Relaxed structures: Im-3m Li(110) on R-3m PdCoO2(01-12)

6 cells of Li(110) on 3 of PdCoO2(01-12), with [1-1-1] along [01-1-1]; the film is strained by +1.9% and −0.7% in the plane and −0.3% along its normal. The learned potential PET-MAD placed the film on the substrate, for up to three pairs of terminations. DFT then relaxed up to 6 Å on each side of the interface, with the rest of the substrate held and the rest of the film rigid, and the same atoms of each slab alone.

The interface (Co15Li30O30Pd15), relaxed in r2SCAN+rVV10:
90
Lattice="0 6.133 0 -8.4511 0 0 0 0 34.56" pbc="T T F"
O -7.042 2.368 6.642
O -4.225 2.368 6.642
O -1.408 2.368 6.642
Pd -7.04 0.484 7.213
Pd -4.223 0.484 7.213
Pd -1.406 0.484 7.213
Co -8.45 3.41 7.185
Co -5.633 3.41 7.185
Co -2.816 3.41 7.185
O -7.041 4.635 7.628
O -4.224 4.635 7.628
O -1.407 4.635 7.628
O -5.633 3.045 8.987
O -2.816 3.045 8.987
O 0.001 3.045 8.987
Pd -8.45 1.116 9.519
Pd -5.633 1.116 9.519
Pd -2.816 1.116 9.519
Co -7.043 4.186 9.491
Co -4.226 4.186 9.491
Co -1.409 4.186 9.491
O -5.633 5.323 10.028
O -2.816 5.323 10.028
O 0.001 5.323 10.028
O -7.041 3.7 11.324
O -4.224 3.7 11.324
O -1.407 3.7 11.324
Pd -7.043 1.773 11.852
Pd -4.226 1.773 11.852
Pd -1.409 1.773 11.852
Co -5.634 4.839 11.852
Co -2.817 4.839 11.852
Co 0 4.839 11.852
O -7.042 5.979 12.377
O -4.226 5.979 12.378
O -1.409 5.979 12.376
O -8.45 4.36 13.68
O -5.634 4.36 13.681
O -2.818 4.359 13.68
Pd -8.448 2.423 14.159
Pd -5.633 2.425 14.165
Pd -2.82 2.422 14.158
Co -7.042 5.511 14.205
Co -4.225 5.51 14.207
Co -1.409 5.51 14.205
O -5.633 0.518 14.687
O -2.817 0.517 14.686
O 0.001 0.518 14.684
O -7.04 5.046 16.076
O -4.224 5.041 16.078
O -1.408 5.037 16.07
Pd -4.222 3.044 16.509
Pd -1.41 3.033 16.482
Pd -7.044 3.052 16.507
Co -5.629 0.076 16.594
Co -2.814 0.065 16.599
Co -0.003 0.07 16.59
O -7.044 1.147 17.239
O -4.222 1.144 17.242
O -1.408 1.146 17.223
Li -1.403 4.805 18.131
Li -7.034 4.952 18.138
Li -4.218 4.88 18.152
Li -2.81 1.729 18.38
Li -5.634 1.786 18.364
Li -0.008 1.757 18.365
Li -4.274 0.269 20.853
Li -4.28 3.393 20.856
Li -7.109 4.257 20.904
Li -1.412 5.81 20.857
Li -7.08 1.164 21.029
Li -1.425 2.764 20.979
Li -0.04 0.38 23.366
Li -2.857 1.403 23.366
Li -5.674 2.425 23.366
Li -0.04 3.447 23.366
Li -2.857 4.469 23.366
Li -5.674 5.491 23.366
Li -4.258 0.373 25.777
Li -7.075 1.396 25.777
Li -1.441 2.418 25.777
Li -4.258 3.44 25.777
Li -7.075 4.462 25.777
Li -1.441 5.484 25.777
Li -0.039 0.378 28.136
Li -2.856 1.4 28.136
Li -5.673 2.423 28.136
Li -0.039 3.445 28.136
Li -2.856 4.467 28.136
Li -5.673 5.489 28.136

The strained slab of Im-3m Li(110) alone (Li30), relaxed in r2SCAN+rVV10:
30
Lattice="0 6.133 0 -8.4511 0 0 0 0 23.04" pbc="T T F"
Li -0.042 0.377 6.754
Li -2.86 1.399 6.754
Li -5.676 2.422 6.754
Li -0.042 3.444 6.754
Li -2.86 4.466 6.754
Li -5.676 5.488 6.754
Li -4.263 0.374 9.111
Li -7.08 1.396 9.111
Li -1.446 2.419 9.111
Li -4.263 3.441 9.111
Li -7.08 4.463 9.111
Li -1.446 5.485 9.111
Li -0.043 0.378 11.517
Li -2.86 1.4 11.517
Li -5.677 2.422 11.517
Li -0.043 3.445 11.517
Li -2.86 4.467 11.517
Li -5.677 5.489 11.517
Li -4.261 0.371 13.928
Li -7.078 1.393 13.928
Li -1.444 2.415 13.928
Li -4.261 3.438 13.928
Li -7.078 4.46 13.928
Li -1.444 5.482 13.928
Li -0.042 0.376 16.286
Li -2.858 1.398 16.286
Li -5.676 2.42 16.286
Li -0.042 3.442 16.286
Li -2.858 4.465 16.286
Li -5.676 5.487 16.286
